Relaxed point defects in InSe (P63/mmc)

Each is one defect in a periodic cell, named by the atoms that it adds and removes. Nearby atoms may have rearranged, and its site needn't be the most stable one. Unless it was free, the lattice is the bulk crystal's, which may come from another functional.

Ti in place of one Se atom (In28Se27Ti, charge -2), loosely relaxed in r2SCAN+rVV10:
56
Lattice="-8.0333 6.9571 0 -10.0416 -3.4785 0 -2.0083 3.4785 16.9305" pbc="T T T"
Se -8.183 4.513 1.448
Se -13.869 1.03 1.468
Se -10.022 1.026 1.654
Se -6.011 1.044 1.711
Se -1.955 1.057 1.683
Se -16.041 4.386 1.672
Se -12.073 4.555 1.77
In -9.927 -1.311 2.902
In -8.04 2.299 2.859
In -3.963 2.289 2.871
In -6.004 5.318 2.905
In -9.984 5.698 2.941
In -6.122 -1.317 2.961
In -12.019 2.172 2.955
In -8.017 2.46 5.635
In -3.972 2.528 5.639
In -16.261 2.692 5.634
In -9.926 -1.233 5.681
In -14.11 5.846 5.743
In -9.984 5.849 5.722
In -12.075 2.338 5.766
Se -5.975 1.293 6.848
Se -14.184 1.314 6.924
Se -1.988 1.253 6.93
Se -12.051 4.705 6.935
Se -9.978 1.168 6.964
Se -8.054 4.663 7.025
Se -16.06 5.158 7.436
Ti -8.05 -0.006 9.277
Se -7.769 2.394 9.929
Se -13.847 6.037 9.902
Se -12.104 2.359 10.026
Se -3.804 2.438 10.036
Se -10.106 5.808 10.071
Se -6.143 5.867 10.078
In -10.172 0.669 10.975
In -16.677 4.902 11.101
In -14.136 1.268 11.296
In -5.748 1.306 11.348
In -8.118 4.684 11.347
In -9.722 8.239 11.268
In -12.061 4.602 11.365
In -10.243 0.944 13.828
In -16.321 4.558 13.896
In -10.279 7.976 14.042
In -12.175 4.521 14.134
In -8.186 4.504 14.123
In -4.175 4.547 14.076
In -14.144 8.033 14.09
Se -8.234 2.123 15.227
Se -12.141 2.164 15.297
Se -18.261 5.69 15.323
Se -14.245 5.678 15.257
Se -6.179 5.742 15.31
Se -10.174 5.651 15.417
Se -12.224 9.228 15.43

Ti in place of one Se atom (In28Se27Ti), loosely relaxed in r2SCAN+rVV10:
56
Lattice="-8.0333 6.9571 0 -10.0416 -3.4785 0 -2.0083 3.4785 16.9305" pbc="T T T"
Se -8.037 -2.292 1.618
Se -10.057 1.219 1.624
Se -2.035 1.205 1.632
Se -14.062 1.243 1.75
Se -6.019 1.2 1.652
Se -12.038 4.631 1.702
Se -8.007 4.707 1.705
In -10.042 -1.116 2.845
In -6.034 -1.133 2.888
In -8.037 2.354 2.896
In -4.016 2.363 2.935
In -10.043 5.855 2.931
In -12.002 2.328 3.009
In -16.066 2.418 2.998
In -10.081 -1.124 5.63
In -8.004 2.376 5.679
In -3.97 2.379 5.722
In -14.037 5.829 5.672
In -10.039 5.852 5.717
In -12.038 2.346 5.823
In -16.071 2.353 5.815
Se -6.011 1.19 6.942
Se -1.979 1.212 7.008
Se -12.052 4.698 7.001
Se -8.062 4.669 7.011
Se -16.11 4.813 7.049
Se -9.928 1.118 7.052
Se -14.062 1.193 7.06
Ti -8.176 -0.133 9.172
Se -13.95 5.903 9.804
Se -7.823 2.221 9.922
Se -12.089 2.268 10.013
Se -3.834 2.345 10.015
Se -10.117 5.72 10.04
Se -6.147 5.762 10.045
In -10.165 0.602 11.014
In -16.673 4.81 11.071
In -9.73 8.161 11.212
In -5.758 1.145 11.302
In -12.099 4.529 11.323
In -8.131 4.591 11.326
In -4.092 4.659 11.284
In -10.205 0.95 13.848
In -16.293 4.556 13.877
In -10.207 7.99 14.017
In -12.17 4.524 14.105
In -8.155 4.499 14.116
In -4.146 4.54 14.068
In -14.112 7.991 14.074
Se -8.183 2.117 15.217
Se -12.118 2.173 15.281
Se -18.219 5.686 15.325
Se -14.236 5.65 15.262
Se -6.15 5.749 15.29
Se -10.158 5.665 15.375
Se -12.177 9.196 15.387

Ti in place of one Se atom (In28Se27Ti, charge +2), relaxed in r2SCAN+rVV10:
56
Lattice="-8.0333 6.9571 0 -10.0416 -3.4785 0 -2.0083 3.4785 16.9305" pbc="T T T"
Se -8.096 -2.334 1.617
Se -10.1 1.185 1.634
Se -6.065 1.171 1.671
Se -2.112 1.176 1.663
Se -12.076 4.593 1.694
Se -8.05 4.672 1.727
Se -14.103 1.187 1.803
In -10.098 -1.152 2.838
In -6.082 -1.178 2.856
In -8.085 2.316 2.898
In -10.094 5.817 2.941
In -12.039 2.302 3.011
In -4.087 2.311 2.99
In -16.113 2.39 3.01
In -10.118 -1.195 5.621
In -14.078 5.735 5.644
In -8.061 2.346 5.686
In -10.094 5.802 5.725
In -12.105 2.35 5.836
In -3.993 2.353 5.795
In -6.07 5.782 5.822
Se -6.108 1.072 7.001
Se -2.008 1.155 7.034
Se -8.104 4.627 7.024
Se -9.967 1.044 7.089
Se -14.1 1.17 7.104
Se -12.11 4.676 7.053
Se -16.151 4.779 7.066
Ti -8.007 0.116 8.79
Se -7.697 2.4 9.819
Se -11.984 2.206 9.974
Se -3.808 2.306 9.992
Se -10.094 5.694 9.956
Se -6.118 5.812 10.015
Se -14.433 5.75 10.123
In -9.833 0.824 10.944
In -16.852 4.733 11.162
In -4.052 4.66 11.244
In -9.805 8.052 11.228
In -5.804 1.202 11.314
In -11.934 4.442 11.322
In -8.085 4.663 11.34
In -10.05 1.029 13.805
In -16.218 4.606 13.915
In -4.088 4.603 14.023
In -10.083 8.072 14.05
In -12.123 4.585 14.102
In -8.082 4.562 14.135
In -14.082 8.068 14.103
Se -12.015 2.203 15.183
Se -14.173 5.712 15.244
Se -8.121 2.199 15.259
Se -10.105 5.744 15.338
Se -18.139 5.794 15.309
Se -6.07 5.797 15.289
Se -12.089 9.252 15.321

Ti in place of one Se atom (In28Se27Ti, charge +4), relaxed in r2SCAN+rVV10:
56
Lattice="-8.0333 6.9571 0 -10.0416 -3.4785 0 -2.0083 3.4785 16.9305" pbc="T T T"
Se -8.052 -2.287 1.606
Se -10.076 1.231 1.604
Se -6.035 1.213 1.639
Se -2.065 1.19 1.624
Se -12.029 4.656 1.714
Se -8.039 4.732 1.719
Se -14.066 1.247 1.766
In -10.071 -1.11 2.787
In -6.048 -1.123 2.826
In -8.055 2.364 2.832
In -4.036 2.359 2.897
In -12.003 2.347 2.986
In -16.082 2.43 2.972
In -10.057 5.876 2.98
In -10.096 -1.159 5.575
In -8.076 2.447 5.633
In -14.016 5.738 5.629
In -3.838 2.463 5.696
In -12.072 2.405 5.811
In -6.04 5.761 5.782
In -10.046 5.871 5.771
Se -6.042 1.171 6.951
Se -9.891 1.073 7.063
Se -14.061 1.213 7.093
Se -1.968 1.24 7.061
Se -12.063 4.707 7.073
Se -8.056 4.66 7.065
Se -16.121 4.833 7.057
Ti -7.751 0.155 8.407
Se -11.995 2.037 9.971
Se -8.156 2.041 10.029
Se -4.081 2.297 10.004
Se -14.322 5.731 9.998
Se -10.093 5.794 9.957
Se -6.143 5.899 9.988
In -10.145 0.481 11.212
In -11.937 4.366 11.212
In -4.122 4.656 11.249
In -8.087 4.671 11.251
In -16.527 4.753 11.3
In -10.092 8.118 11.309
In -5.99 1.082 11.368
In -10.107 1.001 13.996
In -12.16 4.518 14.008
In -4.101 4.583 14.028
In -8.091 4.479 14.05
In -16.208 4.57 14.121
In -14.121 8.001 14.164
In -10.053 8.075 14.152
Se -10.12 5.677 15.218
Se -12.088 2.211 15.256
Se -8.133 2.19 15.31
Se -14.121 5.653 15.318
Se -6.122 5.7 15.299
Se -12.105 9.222 15.312
Se -18.141 5.732 15.454

Ti in place of one Se atom (In28Se27Ti, charge -1, atomic moments summing to 0.8 μB), loosely relaxed in r2SCAN+rVV10:
56
Lattice="-8.0333 6.9571 0 -10.0416 -3.4785 0 -2.0083 3.4785 16.9305" pbc="T T T"
Se -8.028 -2.339 1.61
Se -10.051 1.176 1.628
Se -2.022 1.173 1.628
Se -14.054 1.201 1.73
Se -6.011 1.165 1.653
Se -12.03 4.598 1.697
Se -8.006 4.674 1.678
In -10.022 -1.16 2.85
In -6.032 -1.177 2.884
In -8.035 2.329 2.887
In -4.004 2.329 2.933
In -10.031 5.82 2.924
In -12.006 2.292 3.009
In -16.059 2.36 3.003
In -10.047 -1.121 5.637
In -8.006 2.382 5.67
In -3.958 2.391 5.723
In -14.032 5.812 5.664
In -10.027 5.848 5.711
In -12.03 2.343 5.82
In -16.068 2.369 5.827
Se -6.006 1.185 6.916
Se -9.932 1.134 7.043
Se -1.962 1.211 6.998
Se -12.041 4.699 6.994
Se -8.062 4.662 7.014
Se -14.051 1.189 7.066
Se -16.087 4.812 7.066
Ti -8.061 -0.068 9.154
Se -13.847 5.937 9.813
Se -7.798 2.321 9.927
Se -12.112 2.307 10.044
Se -3.823 2.356 10.052
Se -10.107 5.735 10.063
Se -6.15 5.768 10.062
In -10.16 0.582 10.939
In -16.659 4.847 11.007
In -5.782 1.183 11.307
In -4.099 4.673 11.298
In -9.708 8.176 11.262
In -12.079 4.564 11.357
In -8.131 4.614 11.361
In -10.208 0.929 13.796
In -16.309 4.549 13.838
In -10.27 7.949 14.04
In -12.157 4.525 14.134
In -8.167 4.502 14.146
In -4.16 4.535 14.082
In -14.12 8.002 14.078
Se -8.204 2.105 15.221
Se -12.112 2.152 15.275
Se -18.239 5.677 15.305
Se -14.244 5.65 15.259
Se -6.155 5.754 15.308
Se -12.214 9.212 15.436
Se -10.16 5.638 15.453

Ti in place of one Se atom (In28Se27Ti, charge +1, atomic moments summing to 0.9 μB), relaxed in r2SCAN+rVV10:
56
Lattice="-8.0333 6.9571 0 -10.0416 -3.4785 0 -2.0083 3.4785 16.9305" pbc="T T T"
Se -8.087 -2.332 1.588
Se -10.105 1.182 1.614
Se -6.041 1.174 1.63
Se -2.092 1.182 1.637
Se -12.064 4.594 1.653
Se -8.052 4.686 1.658
Se -14.097 1.18 1.752
In -10.08 -1.152 2.83
In -6.065 -1.177 2.82
In -8.072 2.333 2.836
In -10.082 5.818 2.905
In -12.049 2.308 2.992
In -4.067 2.315 2.968
In -16.107 2.375 2.964
In -10.095 -1.17 5.612
In -8.058 2.364 5.613
In -14.07 5.749 5.603
In -10.084 5.812 5.694
In -12.09 2.342 5.808
In -3.989 2.345 5.773
In -6.069 5.787 5.773
Se -6.113 1.098 6.93
Se -9.968 1.104 7.003
Se -1.991 1.165 7.012
Se -8.095 4.629 6.98
Se -12.104 4.682 7.011
Se -16.123 4.754 7.011
Se -14.105 1.173 7.065
Ti -7.954 0.091 8.84
Se -7.734 2.41 9.897
Se -11.997 2.182 10.002
Se -3.821 2.281 10.036
Se -10.102 5.668 9.986
Se -6.113 5.834 10.048
Se -14.334 5.693 10.216
In -9.856 0.784 10.988
In -16.839 4.754 11.218
In -5.828 1.167 11.35
In -11.967 4.431 11.337
In -4.062 4.641 11.269
In -9.784 8.028 11.265
In -8.081 4.677 11.363
In -10.088 1.044 13.843
In -16.238 4.625 13.967
In -12.134 4.569 14.117
In -4.094 4.597 14.057
In -14.095 8.082 14.127
In -10.124 8.071 14.081
In -8.1 4.565 14.153
Se -12.048 2.207 15.254
Se -8.139 2.205 15.295
Se -14.171 5.719 15.28
Se -6.082 5.796 15.314
Se -10.124 5.729 15.374
Se -18.17 5.801 15.354
Se -12.117 9.261 15.385

Ti in place of one Se atom (In28Se27Ti, charge +3, atomic moments summing to 0.9 μB), relaxed in r2SCAN+rVV10:
56
Lattice="-8.0333 6.9571 0 -10.0416 -3.4785 0 -2.0083 3.4785 16.9305" pbc="T T T"
Se -8.057 -2.306 1.605
Se -10.075 1.228 1.591
Se -6.046 1.214 1.629
Se -2.072 1.176 1.608
Se -14.066 1.239 1.745
Se -12.03 4.645 1.688
Se -8.038 4.715 1.709
In -10.08 -1.116 2.776
In -6.047 -1.129 2.81
In -8.063 2.355 2.849
In -4.039 2.353 2.883
In -12.009 2.342 2.975
In -16.082 2.406 2.973
In -10.058 5.86 2.963
In -10.094 -1.154 5.555
In -8.083 2.42 5.632
In -14.017 5.741 5.603
In -3.844 2.449 5.681
In -12.075 2.398 5.796
In -6.04 5.751 5.779
In -10.049 5.858 5.757
Se -6.033 1.167 6.91
Se -9.939 1.08 7.025
Se -1.965 1.23 7.038
Se -16.121 4.788 6.994
Se -14.058 1.195 7.081
Se -8.065 4.645 7.051
Se -12.072 4.704 7.056
Ti -7.773 0.112 8.371
Se -11.989 2.049 9.993
Se -4.076 2.295 10.031
Se -10.106 5.811 9.976
Se -6.15 5.905 10
Se -8.104 2.058 10.089
Se -14.288 5.74 10.075
In -11.999 4.406 11.201
In -8.101 4.637 11.23
In -10.105 0.569 11.259
In -4.126 4.663 11.26
In -16.555 4.795 11.269
In -10.076 8.131 11.337
In -5.98 1.091 11.435
In -12.165 4.529 13.999
In -8.09 4.481 14.028
In -4.102 4.581 14.043
In -10.096 1.005 14.055
In -16.199 4.579 14.064
In -14.086 8.013 14.203
In -10.047 8.091 14.183
Se -10.12 5.678 15.215
Se -12.094 2.23 15.272
Se -8.115 2.213 15.34
Se -14.127 5.641 15.328
Se -6.129 5.716 15.285
Se -12.081 9.244 15.373
Se -18.112 5.721 15.473

Ti in place of one Se atom (In28Se27Ti, charge -3, atomic moments summing to 0.8 μB), loosely relaxed in r2SCAN+rVV10:
56
Lattice="-8.0333 6.9571 0 -10.0416 -3.4785 0 -2.0083 3.4785 16.9305" pbc="T T T"
Se -8.215 4.466 1.404
Se -13.897 0.953 1.488
Se -10.048 0.94 1.687
Se -6.019 0.992 1.679
Se -1.984 1.028 1.733
Se -16.087 4.324 1.662
Se -12.104 4.468 1.739
In -8.05 2.255 2.818
In -6.143 -1.373 2.941
In -4.02 2.23 2.922
In -6.049 5.257 2.888
In -10.025 5.627 2.905
In -9.931 -1.387 2.972
In -12.05 2.106 2.966
In -8.045 2.411 5.593
In -16.179 2.661 5.608
In -4.062 2.392 5.707
In -14.314 5.595 5.739
In -10.049 5.763 5.688
In -9.896 -1.327 5.764
In -12.113 2.248 5.771
Se -9.995 1.135 6.94
Se -6.11 1.121 6.85
Se -2.03 1.155 6.925
Se -12.116 4.626 6.904
Se -14.21 1.206 6.951
Se -8.049 4.641 6.951
Se -16.148 5.066 7.63
Ti -7.914 0.153 9.188
Se -13.707 6.133 9.84
Se -7.698 2.557 9.914
Se -12.099 2.457 10.056
Se -3.758 2.499 10.086
Se -10.062 5.847 10.094
Se -6.109 5.905 10.126
In -10.105 0.735 10.875
In -16.597 5.018 10.987
In -14.094 1.326 11.335
In -5.741 1.355 11.342
In -9.635 8.291 11.273
In -12.045 4.697 11.398
In -8.09 4.751 11.403
In -10.202 0.999 13.765
In -16.25 4.628 13.827
In -10.253 8.015 14.04
In -4.135 4.616 14.11
In -14.104 8.089 14.1
In -12.126 4.583 14.17
In -8.149 4.569 14.17
Se -8.203 2.167 15.232
Se -12.08 2.21 15.308
Se -18.21 5.746 15.283
Se -14.203 5.739 15.286
Se -6.136 5.825 15.324
Se -10.134 5.709 15.473
Se -12.192 9.293 15.45
